Relaxed structures from a DFT study of an adlayer of CH on Sc/Si-terminated ScSi(010) (axes c < a < b)

They can include metastable forms and reference structures, such as a clean host or a free molecule. Learned potentials proposed many of the starting structures, and made any amorphous part.

A slab (C8H8Sc32Si32), relaxed in rev-vdW-DF2 with the first 32 atoms held:
80
Lattice="10.8048 0 0 -0.896 10.7675 0 0 0 22.5" pbc="T T F"
Sc 0.619 0.673 6
Sc 6.022 0.673 6
Sc 3.096 3.365 6
Sc 8.499 3.365 6
Sc 0.171 6.057 6
Sc 5.574 6.057 6
Sc 2.648 8.749 6
Sc 8.051 8.749 6
Si 3.321 0.673 6.562
Si 8.723 0.673 6.562
Si 0.395 3.365 6.562
Si 5.798 3.365 6.562
Si 2.873 6.057 6.562
Si 8.275 6.057 6.562
Si -0.053 8.749 6.562
Si 5.35 8.749 6.562
Si 4.559 2.019 8.182
Si 9.961 2.019 8.182
Si 1.634 4.711 8.182
Si 7.036 4.711 8.182
Si 4.111 7.403 8.182
Si 9.514 7.403 8.182
Si 1.186 10.095 8.182
Si 6.588 10.095 8.182
Sc 1.858 2.019 8.744
Sc 7.26 2.019 8.744
Sc 4.335 4.711 8.744
Sc 9.738 4.711 8.744
Sc 1.41 7.403 8.744
Sc 6.812 7.403 8.744
Sc 3.887 10.095 8.744
Sc 9.289 10.095 8.744
Sc 9.872 2.101 10.933
Sc 7.134 4.621 10.893
Sc 4.557 1.948 10.987
Sc 1.629 4.793 10.99
Sc 4.086 7.426 10.952
Sc 9.584 7.411 10.988
Sc 1.206 10.077 10.972
Sc 6.506 10.092 10.99
Si 1.79 2.013 11.42
Si 1.439 7.442 11.376
Si 3.851 10.062 11.376
Si 9.29 10.163 11.42
Si 7.216 1.98 11.536
Si 4.44 4.728 11.498
Si 9.773 4.758 11.536
Si 6.804 7.297 11.498
Si 3.049 3.397 12.856
Si 8.015 8.794 12.857
Si 0.541 0.745 13.061
Si 8.48 3.382 13.14
Si 5.878 5.777 13.207
Si 2.652 8.746 13.246
Si 5.812 0.368 13.314
Si 0.457 6.291 13.314
Sc 8.605 0.618 13.727
Sc 3.169 0.83 13.733
Sc 0.441 3.487 13.728
Sc -0.221 8.887 13.733
Sc 3.143 6.013 13.783
Sc 5.415 8.482 13.784
Sc 5.548 2.978 13.898
C 7.197 4.563 13.882
Sc 8.64 6.337 13.899
C 1.558 7.563 14.306
C 3.74 9.934 14.307
C 6.809 1.297 14.645
C 3.276 2.933 14.617
C -0.385 5.221 14.645
C 8.498 8.605 14.617
C 5.076 6.513 14.686
H 7.203 4.557 14.997
H 1.583 7.551 15.417
H 3.753 9.91 15.417
H 2.909 3.471 15.512
H 7.93 8.924 15.514
H 6.439 1.283 15.692
H -0.399 5.592 15.692
H 5.465 6.156 15.658

A slab (C8H8Sc32Si32), relaxed in rev-vdW-DF2 with the first 32 atoms held:
80
Lattice="10.8048 0 0 -0.896 10.7675 0 0 0 22.5" pbc="T T F"
Sc 0.619 0.673 6
Sc 6.022 0.673 6
Sc 3.096 3.365 6
Sc 8.499 3.365 6
Sc 0.171 6.057 6
Sc 5.574 6.057 6
Sc 2.648 8.749 6
Sc 8.051 8.749 6
Si 3.321 0.673 6.562
Si 8.723 0.673 6.562
Si 0.395 3.365 6.562
Si 5.798 3.365 6.562
Si 2.873 6.057 6.562
Si 8.275 6.057 6.562
Si -0.053 8.749 6.562
Si 5.35 8.749 6.562
Si 4.559 2.019 8.182
Si 9.961 2.019 8.182
Si 1.634 4.711 8.182
Si 7.036 4.711 8.182
Si 4.111 7.403 8.182
Si 9.514 7.403 8.182
Si 1.186 10.095 8.182
Si 6.588 10.095 8.182
Sc 1.858 2.019 8.744
Sc 7.26 2.019 8.744
Sc 4.335 4.711 8.744
Sc 9.738 4.711 8.744
Sc 1.41 7.403 8.744
Sc 6.812 7.403 8.744
Sc 3.887 10.095 8.744
Sc 9.289 10.095 8.744
Sc 4.543 2.042 10.931
Sc 9.966 2.014 10.859
Sc 1.653 4.72 10.932
Sc 7.044 4.704 10.877
Sc 4.135 7.38 10.922
Sc 9.49 7.417 10.932
Sc 1.159 10.119 10.902
Sc 6.58 10.075 10.932
Si 1.849 2.033 11.446
Si 1.433 7.442 11.394
Si 3.85 10.069 11.394
Si 9.274 10.102 11.447
Si 7.29 2.056 11.516
Si 9.704 4.679 11.516
Si 4.401 4.724 11.627
Si 6.805 7.337 11.628
Si 5.973 0.603 12.864
Si 0.237 6.111 12.864
Si 2.663 8.735 12.941
Si 0.55 0.737 12.96
Si 2.991 3.387 13.04
Si 8.02 8.851 13.042
Si 8.34 3.512 13.223
Si 5.736 5.908 13.393
Sc 3.224 0.64 13.769
Sc 2.805 6.107 13.831
Sc -0.026 8.846 13.769
Sc 5.294 8.813 13.83
Sc 8.662 0.777 13.855
Sc 5.595 2.949 13.914
Sc 0.287 3.417 13.855
Sc 8.675 6.292 13.916
C 7.056 4.693 14.101
C 6.541 0.356 14.601
C -0.05 1.29 14.62
C 0.53 5.566 14.602
C 2.043 9.307 14.585
C 3.562 2.705 14.672
C 4.775 6.794 14.676
C 8.749 8.339 14.673
H 7.071 4.677 15.218
H 5.908 0.511 15.496
H 0.399 0.873 15.541
H 0.32 6.185 15.496
H 2.478 8.906 15.521
H 3.102 3.082 15.603
H 8.336 8.768 15.604
H 5.055 6.537 15.719

A slab (C8H8Sc32Si32), relaxed in rev-vdW-DF2 with the first 32 atoms held:
80
Lattice="10.8048 0 0 -0.896 10.7675 0 0 0 22.5" pbc="T T F"
Sc 0.619 0.673 6
Sc 6.022 0.673 6
Sc 3.096 3.365 6
Sc 8.499 3.365 6
Sc 0.171 6.057 6
Sc 5.574 6.057 6
Sc 2.648 8.749 6
Sc 8.051 8.749 6
Si 3.321 0.673 6.562
Si 8.723 0.673 6.562
Si 0.395 3.365 6.562
Si 5.798 3.365 6.562
Si 2.873 6.057 6.562
Si 8.275 6.057 6.562
Si -0.053 8.749 6.562
Si 5.35 8.749 6.562
Si 4.559 2.019 8.182
Si 9.961 2.019 8.182
Si 1.634 4.711 8.182
Si 7.036 4.711 8.182
Si 4.111 7.403 8.182
Si 9.514 7.403 8.182
Si 1.186 10.095 8.182
Si 6.588 10.095 8.182
Sc 1.858 2.019 8.744
Sc 7.26 2.019 8.744
Sc 4.335 4.711 8.744
Sc 9.738 4.711 8.744
Sc 1.41 7.403 8.744
Sc 6.812 7.403 8.744
Sc 3.887 10.095 8.744
Sc 9.289 10.095 8.744
Sc 9.863 2.094 10.907
Sc 7.129 4.619 10.907
Sc 4.555 1.977 10.959
Sc 1.608 4.812 10.977
Sc 9.58 7.372 11.008
Sc 4.081 7.452 10.971
Sc 1.223 10.077 10.984
Sc 6.497 10.095 10.975
Si 1.822 2.058 11.363
Si 1.442 7.439 11.4
Si 3.874 10.104 11.435
Si 9.259 10.104 11.383
Si 7.212 1.987 11.549
Si 4.416 4.741 11.505
Si 6.796 7.308 11.49
Si 9.768 4.732 11.558
Si 0.573 0.729 12.816
Si 2.972 3.439 12.872
Si 7.995 8.805 12.877
Si 8.43 3.363 13.166
Si 5.835 5.812 13.213
Si 0.406 6.333 13.349
Si 2.613 8.785 13.289
Si 5.852 0.421 13.397
Sc 8.83 0.663 13.714
Sc 3.147 0.854 13.753
Sc 5.474 3.066 13.78
Sc 0.355 3.288 13.842
Sc 3.105 6.039 13.811
Sc 5.405 8.523 13.798
Sc -0.27 8.989 13.796
C 7.152 4.572 13.9
Sc 8.612 6.328 13.922
C 1.501 7.601 14.336
C 3.713 9.969 14.351
C 0.15 1.006 14.568
C 3.359 2.991 14.612
C -0.389 5.181 14.619
C 8.423 8.515 14.634
C 5.039 6.553 14.694
H 7.164 4.614 15.016
H 1.538 7.579 15.446
H 0.638 0.587 15.473
H 2.915 3.468 15.507
H 7.923 8.981 15.507
H 3.717 9.946 15.462
H -0.367 5.506 15.684
H 5.406 6.16 15.661

A slab (C8H8Sc32Si32), relaxed in rev-vdW-DF2 with the first 32 atoms held:
80
Lattice="10.8048 0 0 -0.896 10.7675 0 0 0 22.5" pbc="T T F"
Sc 0.619 0.673 6
Sc 6.022 0.673 6
Sc 3.096 3.365 6
Sc 8.499 3.365 6
Sc 0.171 6.057 6
Sc 5.574 6.057 6
Sc 2.648 8.749 6
Sc 8.051 8.749 6
Si 3.321 0.673 6.562
Si 8.723 0.673 6.562
Si 0.395 3.365 6.562
Si 5.798 3.365 6.562
Si 2.873 6.057 6.562
Si 8.275 6.057 6.562
Si -0.053 8.749 6.562
Si 5.35 8.749 6.562
Si 4.559 2.019 8.182
Si 9.961 2.019 8.182
Si 1.634 4.711 8.182
Si 7.036 4.711 8.182
Si 4.111 7.403 8.182
Si 9.514 7.403 8.182
Si 1.186 10.095 8.182
Si 6.588 10.095 8.182
Sc 1.858 2.019 8.744
Sc 7.26 2.019 8.744
Sc 4.335 4.711 8.744
Sc 9.738 4.711 8.744
Sc 1.41 7.403 8.744
Sc 6.812 7.403 8.744
Sc 3.887 10.095 8.744
Sc 9.289 10.095 8.744
Sc 9.843 2.109 10.893
Sc 7.134 4.607 10.912
Sc 4.55 1.976 10.967
Sc 1.611 4.82 10.97
Sc 9.584 7.373 11.01
Sc 4.078 7.462 10.96
Sc 1.201 10.095 10.98
Sc 6.487 10.085 10.967
Si 1.82 2.05 11.368
Si 1.445 7.447 11.384
Si 3.865 10.106 11.423
Si 9.264 10.095 11.389
Si 4.425 4.75 11.498
Si 6.794 7.294 11.484
Si 7.214 1.978 11.57
Si 9.769 4.731 11.585
Si 0.453 0.829 12.812
Si 2.99 3.445 12.849
Si 7.997 8.784 12.858
Si 8.43 3.333 13.233
Si 5.847 5.815 13.219
Si 2.603 8.812 13.268
Si 5.786 0.428 13.405
Si 0.408 6.411 13.352
Sc 8.695 0.585 13.65
Sc 5.471 3.073 13.788
Sc 0.419 3.433 13.782
Sc 3.1 6.055 13.803
Sc 5.389 8.544 13.777
Sc 3.004 0.863 13.886
C 7.158 4.58 13.927
Sc 8.62 6.336 13.938
Sc -0.266 9.111 13.919
C 1.516 7.641 14.335
C 3.685 9.976 14.355
C 0.785 0.579 14.583
C 3.35 3.064 14.605
C -0.351 5.245 14.644
C 8.399 8.575 14.628
C 5.038 6.577 14.681
H 7.142 4.617 15.042
H 1.593 7.613 15.443
H 0.259 0.992 15.468
H 2.912 3.55 15.499
H 7.821 8.939 15.502
H 3.708 9.893 15.462
H -0.252 5.558 15.707
H 5.381 6.18 15.655

A slab (C9H9Sc32Si32), relaxed in rev-vdW-DF2 with the first 32 atoms held:
82
Lattice="10.8048 0 0 -0.896 10.7675 0 0 0 22.5" pbc="T T F"
Sc 0.619 0.673 6
Sc 6.022 0.673 6
Sc 3.096 3.365 6
Sc 8.499 3.365 6
Sc 0.171 6.057 6
Sc 5.574 6.057 6
Sc 2.648 8.749 6
Sc 8.051 8.749 6
Si 3.321 0.673 6.562
Si 8.723 0.673 6.562
Si 0.395 3.365 6.562
Si 5.798 3.365 6.562
Si 2.873 6.057 6.562
Si 8.275 6.057 6.562
Si -0.053 8.749 6.562
Si 5.35 8.749 6.562
Si 4.559 2.019 8.182
Si 9.961 2.019 8.182
Si 1.634 4.711 8.182
Si 7.036 4.711 8.182
Si 4.111 7.403 8.182
Si 9.514 7.403 8.182
Si 1.186 10.095 8.182
Si 6.588 10.095 8.182
Sc 1.858 2.019 8.744
Sc 7.26 2.019 8.744
Sc 4.335 4.711 8.744
Sc 9.738 4.711 8.744
Sc 1.41 7.403 8.744
Sc 6.812 7.403 8.744
Sc 3.887 10.095 8.744
Sc 9.289 10.095 8.744
Sc 9.849 2.122 10.9
Sc 7.128 4.626 10.907
Sc 4.562 1.957 11.009
Sc 1.626 4.819 10.975
Sc 4.086 7.426 10.952
Sc 9.576 7.405 11.009
Sc 1.182 10.098 10.98
Sc 6.481 10.094 10.974
Si 1.839 2.062 11.383
Si 1.449 7.442 11.372
Si 3.852 10.053 11.373
Si 9.245 10.109 11.384
Si 4.428 4.729 11.503
Si 6.803 7.309 11.504
Si 7.212 1.98 11.558
Si 9.772 4.762 11.557
Si 0.443 0.835 12.795
Si 3.015 3.44 12.889
Si 7.969 8.824 12.891
Si 8.46 3.401 13.167
Si 5.839 5.813 13.214
Si 2.578 8.814 13.244
Si 5.667 0.424 13.326
Si 0.392 6.432 13.326
Sc 8.648 0.659 13.767
Sc 0.403 3.44 13.767
Sc 3.064 6.057 13.809
Sc 5.365 8.559 13.807
Sc 2.933 0.873 13.922
Sc 5.54 2.994 13.934
C 7.164 4.595 13.897
Sc 8.627 6.344 13.933
Sc -0.283 9.118 13.922
C 1.499 7.658 14.325
C 3.64 9.987 14.323
C 0.709 0.591 14.579
C 6.773 1.238 14.634
C 3.334 3.027 14.644
C -0.328 5.261 14.634
C 8.411 8.538 14.645
C 5.014 6.574 14.66
H 7.16 4.603 15.013
H 1.583 7.626 15.432
H 3.68 9.906 15.43
H 0.209 1.053 15.455
H 2.893 3.519 15.533
H 7.884 8.934 15.535
H 6.439 1.14 15.69
H -0.26 5.602 15.69
H 5.375 6.239 15.651

A slab (C9H9Sc32Si32), relaxed in rev-vdW-DF2 with the first 32 atoms held:
82
Lattice="10.8048 0 0 -0.896 10.7675 0 0 0 22.5" pbc="T T F"
Sc 0.619 0.673 6
Sc 6.022 0.673 6
Sc 3.096 3.365 6
Sc 8.499 3.365 6
Sc 0.171 6.057 6
Sc 5.574 6.057 6
Sc 2.648 8.749 6
Sc 8.051 8.749 6
Si 3.321 0.673 6.562
Si 8.723 0.673 6.562
Si 0.395 3.365 6.562
Si 5.798 3.365 6.562
Si 2.873 6.057 6.562
Si 8.275 6.057 6.562
Si -0.053 8.749 6.562
Si 5.35 8.749 6.562
Si 4.559 2.019 8.182
Si 9.961 2.019 8.182
Si 1.634 4.711 8.182
Si 7.036 4.711 8.182
Si 4.111 7.403 8.182
Si 9.514 7.403 8.182
Si 1.186 10.095 8.182
Si 6.588 10.095 8.182
Sc 1.858 2.019 8.744
Sc 7.26 2.019 8.744
Sc 4.335 4.711 8.744
Sc 9.738 4.711 8.744
Sc 1.41 7.403 8.744
Sc 6.812 7.403 8.744
Sc 3.887 10.095 8.744
Sc 9.289 10.095 8.744
Sc 4.604 1.918 10.994
Sc 9.853 2.183 10.976
Sc 7.174 4.614 10.984
Sc 1.651 4.8 10.983
Sc 4.067 7.416 10.956
Sc 9.564 7.439 10.996
Sc 1.172 10.069 10.981
Sc 6.45 10.114 10.954
Si 1.852 2.044 11.399
Si 1.427 7.426 11.383
Si 3.824 10.024 11.381
Si 9.231 10.143 11.354
Si 4.463 4.736 11.454
Si 9.8 4.807 11.461
Si 6.797 7.338 11.513
Si 7.228 1.976 11.56
Si 0.455 0.779 12.802
Si 3.145 3.392 12.821
Si 7.937 8.927 12.884
Si 5.833 5.805 13.193
Si 5.637 0.361 13.336
Si 0.334 6.242 13.312
Si 2.526 8.718 13.264
Si 8.835 3.743 13.438
Sc 8.605 0.806 13.738
Sc 3.086 6.011 13.735
Sc 0.695 3.251 13.849
Sc 5.354 8.515 13.825
Sc 2.949 0.828 13.918
Sc 5.61 2.949 13.939
C 7.181 4.604 13.892
Sc 8.483 6.477 13.856
Sc -0.287 9.056 13.894
C 1.426 7.494 14.337
C 3.598 9.908 14.333
C 10.121 4.973 14.392
C 0.772 0.574 14.584
C 3.251 3.018 14.603
C 8.358 8.595 14.643
C 6.715 1.163 14.673
C 5.004 6.516 14.668
H 7.083 4.64 15.004
H 1.512 7.468 15.445
H 3.64 9.835 15.441
H 0.178 0.917 15.457
H 3.001 3.651 15.48
H 10.093 5.043 15.505
H 7.896 9.092 15.518
H 5.416 6.212 15.648
H 6.358 0.975 15.707

A slab (C9H9Sc32Si32), relaxed in rev-vdW-DF2 with the first 32 atoms held:
82
Lattice="10.8048 0 0 -0.896 10.7675 0 0 0 22.5" pbc="T T F"
Sc 0.619 0.673 6
Sc 6.022 0.673 6
Sc 3.096 3.365 6
Sc 8.499 3.365 6
Sc 0.171 6.057 6
Sc 5.574 6.057 6
Sc 2.648 8.749 6
Sc 8.051 8.749 6
Si 3.321 0.673 6.562
Si 8.723 0.673 6.562
Si 0.395 3.365 6.562
Si 5.798 3.365 6.562
Si 2.873 6.057 6.562
Si 8.275 6.057 6.562
Si -0.053 8.749 6.562
Si 5.35 8.749 6.562
Si 4.559 2.019 8.182
Si 9.961 2.019 8.182
Si 1.634 4.711 8.182
Si 7.036 4.711 8.182
Si 4.111 7.403 8.182
Si 9.514 7.403 8.182
Si 1.186 10.095 8.182
Si 6.588 10.095 8.182
Sc 1.858 2.019 8.744
Sc 7.26 2.019 8.744
Sc 4.335 4.711 8.744
Sc 9.738 4.711 8.744
Sc 1.41 7.403 8.744
Sc 6.812 7.403 8.744
Sc 3.887 10.095 8.744
Sc 9.289 10.095 8.744
Sc 4.566 2.015 10.868
Sc 9.993 2.034 10.882
Sc 1.67 4.708 10.888
Sc 7.041 4.742 10.925
Sc 4.116 7.376 10.926
Sc 9.494 7.424 10.916
Sc 1.165 10.082 10.915
Sc 6.578 10.059 10.931
Si 7.259 2.021 11.264
Si 1.911 2.071 11.314
Si 3.824 10.061 11.54
Si 4.372 4.713 11.568
Si 9.803 4.756 11.558
Si 1.393 7.384 11.646
Si 9.232 10.086 11.586
Si 6.811 7.401 11.662
Si 6.14 0.747 12.793
Si 0.744 0.792 12.789
Si 8.432 3.255 12.777
Si 3.066 3.258 13.004
Si -0.044 6.238 13.296
Si 5.45 6.199 13.299
Si 2.793 8.593 13.262
Si 8.144 8.609 13.339
Sc 3.506 0.638 13.814
Sc 5.742 3.261 13.752
Sc 2.643 5.722 13.767
Sc 9.005 0.783 13.985
Sc 0.177 3.293 13.956
C 4.156 7.43 13.97
C 9.462 7.419 14.03
Sc 0.019 9.319 14.039
Sc 8.196 5.45 14.095
Sc 5.383 9.377 14.143
C 5.591 1.001 14.533
C 0.358 0.877 14.569
C 8.803 3.13 14.559
C 6.116 5.241 14.712
C 0.721 5.332 14.709
C 2.088 9.451 14.718
C 7.453 9.536 14.766
H 4.008 7.293 15.07
H 9.505 7.445 15.146
H 1.038 0.812 15.439
H 6.255 0.896 15.416
H 8.111 3.207 15.42
H 5.788 5.593 15.709
H 0.447 5.754 15.695
H 2.403 9.06 15.704
H 7.771 9.138 15.75

A slab (C9H9Sc32Si32), relaxed in rev-vdW-DF2 with the first 32 atoms held:
82
Lattice="10.8048 0 0 -0.896 10.7675 0 0 0 22.5" pbc="T T F"
Sc 0.619 0.673 6
Sc 6.022 0.673 6
Sc 3.096 3.365 6
Sc 8.499 3.365 6
Sc 0.171 6.057 6
Sc 5.574 6.057 6
Sc 2.648 8.749 6
Sc 8.051 8.749 6
Si 3.321 0.673 6.562
Si 8.723 0.673 6.562
Si 0.395 3.365 6.562
Si 5.798 3.365 6.562
Si 2.873 6.057 6.562
Si 8.275 6.057 6.562
Si -0.053 8.749 6.562
Si 5.35 8.749 6.562
Si 4.559 2.019 8.182
Si 9.961 2.019 8.182
Si 1.634 4.711 8.182
Si 7.036 4.711 8.182
Si 4.111 7.403 8.182
Si 9.514 7.403 8.182
Si 1.186 10.095 8.182
Si 6.588 10.095 8.182
Sc 1.858 2.019 8.744
Sc 7.26 2.019 8.744
Sc 4.335 4.711 8.744
Sc 9.738 4.711 8.744
Sc 1.41 7.403 8.744
Sc 6.812 7.403 8.744
Sc 3.887 10.095 8.744
Sc 9.289 10.095 8.744
Sc 9.859 2.092 10.888
Sc 7.088 4.629 10.893
Sc 4.547 1.986 10.971
Sc 1.594 4.81 10.971
Sc 4.099 7.448 10.96
Sc 9.594 7.374 11.016
Sc 1.215 10.101 10.967
Sc 6.513 10.096 10.957
Si 1.846 2.033 11.369
Si 1.468 7.439 11.378
Si 3.889 10.109 11.405
Si 9.297 10.096 11.391
Si 4.378 4.732 11.511
Si 6.799 7.316 11.462
Si 7.225 1.985 11.55
Si 9.758 4.722 11.64
Si 0.466 0.852 12.839
Si 8.004 8.792 12.834
Si 2.896 3.473 12.905
Si 8.315 3.437 13.188
Si 5.777 5.896 13.188
Si 2.631 8.841 13.24
Si 5.79 0.455 13.365
Si 0.415 6.492 13.352
Sc 8.725 0.589 13.782
Sc 5.452 3.106 13.797
Sc 3.072 6.069 13.84
Sc 5.405 8.588 13.768
Sc 3.041 0.878 13.884
C 7.078 4.695 13.859
Sc -0.256 9.124 13.933
Sc 0.179 3.397 13.957
Sc 8.628 6.376 13.978
C 1.544 7.708 14.318
C 3.711 10.002 14.329
C 0.935 0.499 14.576
C 8.979 2.527 14.636
C 3.411 3.103 14.632
C 8.383 8.656 14.613
C -0.297 5.397 14.687
C 5.005 6.647 14.679
H 7.042 4.658 14.974
H 1.629 7.693 15.425
H 3.728 9.921 15.437
H 0.381 0.866 15.46
H 2.895 3.479 15.536
H 7.767 8.952 15.487
H 8.729 3.024 15.591
H 5.351 6.224 15.641
H -0.067 5.726 15.723

A slab (C10H10Sc32Si32), relaxed in rev-vdW-DF2 with the first 32 atoms held:
84
Lattice="10.8048 0 0 -0.896 10.7675 0 0 0 22.5" pbc="T T F"
Sc 0.619 0.673 6
Sc 6.022 0.673 6
Sc 3.096 3.365 6
Sc 8.499 3.365 6
Sc 0.171 6.057 6
Sc 5.574 6.057 6
Sc 2.648 8.749 6
Sc 8.051 8.749 6
Si 3.321 0.673 6.562
Si 8.723 0.673 6.562
Si 0.395 3.365 6.562
Si 5.798 3.365 6.562
Si 2.873 6.057 6.562
Si 8.275 6.057 6.562
Si -0.053 8.749 6.562
Si 5.35 8.749 6.562
Si 4.559 2.019 8.182
Si 9.961 2.019 8.182
Si 1.634 4.711 8.182
Si 7.036 4.711 8.182
Si 4.111 7.403 8.182
Si 9.514 7.403 8.182
Si 1.186 10.095 8.182
Si 6.588 10.095 8.182
Sc 1.858 2.019 8.744
Sc 7.26 2.019 8.744
Sc 4.335 4.711 8.744
Sc 9.738 4.711 8.744
Sc 1.41 7.403 8.744
Sc 6.812 7.403 8.744
Sc 3.887 10.095 8.744
Sc 9.289 10.095 8.744
Sc 4.559 2.019 10.879
Sc 9.962 2.019 10.879
Sc 1.66 4.741 10.926
Sc 7.063 4.741 10.926
Sc 4.111 7.403 10.946
Sc 9.513 7.403 10.946
Sc 1.16 10.064 10.926
Sc 6.562 10.064 10.926
Si 1.858 2.019 11.251
Si 7.261 2.019 11.251
Si 4.405 4.728 11.57
Si 9.807 4.727 11.569
Si 1.41 7.403 11.646
Si 6.812 7.403 11.646
Si 3.818 10.078 11.57
Si 9.22 10.078 11.569
Si 0.729 0.781 12.792
Si 6.132 0.781 12.792
Si 2.987 3.257 12.792
Si 8.389 3.257 12.792
Si 0.047 6.213 13.307
Si 5.449 6.214 13.308
Si 2.773 8.593 13.307
Si 8.176 8.593 13.306
Sc 3.568 0.771 13.977
Sc 8.97 0.772 13.978
Sc 0.148 3.267 13.978
Sc 5.551 3.266 13.978
C 4.111 7.403 13.975
C 9.515 7.404 13.973
Sc 2.808 5.456 14.078
Sc 8.212 5.457 14.078
Sc 5.415 9.348 14.076
Sc 0.01 9.35 14.078
C 0.316 0.893 14.567
C 5.719 0.891 14.567
C 3.4 3.146 14.567
C 8.802 3.145 14.567
C 0.737 5.305 14.735
C 6.141 5.305 14.735
C 2.081 9.5 14.735
C 7.486 9.5 14.734
H 4.109 7.402 15.093
H 9.513 7.403 15.09
H 1.014 0.827 15.424
H 6.415 0.826 15.425
H 2.704 3.208 15.425
H 8.106 3.209 15.425
H 0.459 5.708 15.729
H 5.864 5.707 15.73
H 2.36 9.099 15.729
H 7.76 9.096 15.729

A slab (C10H10Sc32Si32), relaxed in rev-vdW-DF2 with the first 32 atoms held:
84
Lattice="10.8048 0 0 -0.896 10.7675 0 0 0 22.5" pbc="T T F"
Sc 0.619 0.673 6
Sc 6.022 0.673 6
Sc 3.096 3.365 6
Sc 8.499 3.365 6
Sc 0.171 6.057 6
Sc 5.574 6.057 6
Sc 2.648 8.749 6
Sc 8.051 8.749 6
Si 3.321 0.673 6.562
Si 8.723 0.673 6.562
Si 0.395 3.365 6.562
Si 5.798 3.365 6.562
Si 2.873 6.057 6.562
Si 8.275 6.057 6.562
Si -0.053 8.749 6.562
Si 5.35 8.749 6.562
Si 4.559 2.019 8.182
Si 9.961 2.019 8.182
Si 1.634 4.711 8.182
Si 7.036 4.711 8.182
Si 4.111 7.403 8.182
Si 9.514 7.403 8.182
Si 1.186 10.095 8.182
Si 6.588 10.095 8.182
Sc 1.858 2.019 8.744
Sc 7.26 2.019 8.744
Sc 4.335 4.711 8.744
Sc 9.738 4.711 8.744
Sc 1.41 7.403 8.744
Sc 6.812 7.403 8.744
Sc 3.887 10.095 8.744
Sc 9.289 10.095 8.744
Sc 9.847 2.124 10.873
Sc 7.158 4.597 10.862
Sc 4.071 7.44 10.92
Sc 1.211 10.072 10.928
Sc 4.534 1.948 10.986
Sc 1.648 4.801 10.977
Sc 9.582 7.434 10.986
Sc 6.5 10.073 10.977
Si 1.44 7.44 11.345
Si 3.852 10.062 11.344
Si 1.747 1.999 11.488
Si 4.483 4.752 11.484
Si 6.784 7.252 11.483
Si 9.301 10.207 11.489
Si 7.191 1.953 11.578
Si 9.796 4.785 11.579
Si 3.09 3.42 12.815
Si 7.995 8.751 12.813
Si 8.477 3.385 13.119
Si 0.254 1.011 13.177
Si 5.942 5.719 13.229
Si 2.615 8.779 13.189
Si 5.691 0.351 13.32
Si 0.464 6.414 13.32
Sc 3.151 6.046 13.743
Sc 5.388 8.472 13.746
Sc 8.418 0.392 13.896
Sc 3.017 0.86 13.911
C 9.732 2.232 13.914
Sc 5.538 2.984 13.943
Sc 0.651 3.695 13.895
Sc 8.633 6.348 13.942
Sc -0.266 9.035 13.91
C 7.252 4.513 13.997
C 1.573 7.635 14.285
C 3.671 9.912 14.284
C 3.248 3.091 14.6
C 8.331 8.62 14.6
C 1.04 0.284 14.653
C 6.634 1.24 14.709
C -0.343 5.4 14.71
C 5.094 6.498 14.656
H 9.735 2.236 15.029
H 7.261 4.508 15.111
H 1.666 7.632 15.391
H 3.684 9.816 15.39
H 2.945 3.667 15.498
H 7.733 8.877 15.499
H 0.669 0.62 15.639
H 5.44 6.16 15.649
H 6.257 1.017 15.731
H -0.152 5.796 15.731

A slab (C10H10Sc32Si32), relaxed in rev-vdW-DF2 with the first 32 atoms held:
84
Lattice="10.8048 0 0 -0.896 10.7675 0 0 0 22.5" pbc="T T F"
Sc 0.619 0.673 6
Sc 6.022 0.673 6
Sc 3.096 3.365 6
Sc 8.499 3.365 6
Sc 0.171 6.057 6
Sc 5.574 6.057 6
Sc 2.648 8.749 6
Sc 8.051 8.749 6
Si 3.321 0.673 6.562
Si 8.723 0.673 6.562
Si 0.395 3.365 6.562
Si 5.798 3.365 6.562
Si 2.873 6.057 6.562
Si 8.275 6.057 6.562
Si -0.053 8.749 6.562
Si 5.35 8.749 6.562
Si 4.559 2.019 8.182
Si 9.961 2.019 8.182
Si 1.634 4.711 8.182
Si 7.036 4.711 8.182
Si 4.111 7.403 8.182
Si 9.514 7.403 8.182
Si 1.186 10.095 8.182
Si 6.588 10.095 8.182
Sc 1.858 2.019 8.744
Sc 7.26 2.019 8.744
Sc 4.335 4.711 8.744
Sc 9.738 4.711 8.744
Sc 1.41 7.403 8.744
Sc 6.812 7.403 8.744
Sc 3.887 10.095 8.744
Sc 9.289 10.095 8.744
Sc 4.56 2.019 10.879
Sc 9.962 2.019 10.879
Sc 1.659 4.742 10.926
Sc 7.062 4.741 10.926
Sc 4.111 7.403 10.946
Sc 9.514 7.403 10.948
Sc 1.161 10.064 10.926
Sc 6.563 10.063 10.927
Si 1.859 2.019 11.251
Si 7.261 2.018 11.25
Si 4.404 4.727 11.57
Si 9.806 4.727 11.569
Si 1.411 7.403 11.644
Si 6.811 7.402 11.644
Si 3.818 10.078 11.569
Si 9.221 10.079 11.569
Si 0.73 0.783 12.792
Si 6.132 0.782 12.793
Si 2.986 3.257 12.793
Si 8.389 3.256 12.792
Si 0.047 6.213 13.304
Si 5.449 6.215 13.306
Si 2.774 8.592 13.306
Si 8.176 8.593 13.304
Sc 3.568 0.771 13.976
Sc 8.97 0.771 13.977
Sc 0.148 3.267 13.977
Sc 5.551 3.268 13.977
C 4.111 7.404 13.975
C 9.514 7.403 13.97
Sc 2.807 5.459 14.077
Sc 8.213 5.457 14.077
Sc 0.009 9.349 14.078
Sc 5.414 9.349 14.077
C 0.316 0.892 14.566
C 5.719 0.891 14.567
C 3.4 3.148 14.567
C 8.802 3.146 14.566
C 0.736 5.308 14.734
C 6.141 5.307 14.733
C 2.081 9.499 14.734
C 7.487 9.499 14.734
H 4.11 7.403 15.092
H 9.514 7.403 15.087
H 1.012 0.834 15.425
H 6.414 0.833 15.426
H 2.705 3.204 15.426
H 8.107 3.203 15.425
H 0.458 5.711 15.727
H 5.86 5.707 15.728
H 2.362 9.099 15.728
H 7.765 9.096 15.727
